Relaxed point defects in AcRuGa2 (Cmcm)

Each is one defect in a periodic cell, named by the atoms that it adds and removes. Nearby atoms may have rearranged, and its site needn't be the most stable one. Unless it was free, the lattice is the bulk crystal's, which may come from another functional.

One interstitial H atom (Ac4Ga8HRu4), relaxed in r2SCAN with the lattice free:
17
Lattice="-2.2638 8.7884 0 6.7973 -8.7869 4.4731 6.7973 -8.7869 -4.4731" pbc="T T T"
Ac 6.777 -6.711 -3.348
Ru 4.572 -4.449 -3.348
Ga 9.135 -8.207 -1.155
Ga 11.36 -14.322 -1.125
Ga 4.562 -5.535 -1.097
Ru 6.831 -4.449 -1.118
Ac 4.549 -2.142 -1.072
Ga 2.337 0.58 -1.067
Ru 0.034 4.338 -1.104
Ga 9.035 -9.446 1.125
Ac 6.845 -6.753 1.125
Ru 4.553 -4.417 1.125
Ga 6.844 -3.371 1.125
H 5.039 -0.701 1.125
Ga 2.231 -0.643 1.125
Ga 0.017 5.462 1.125
Ac 4.549 -2.142 3.323
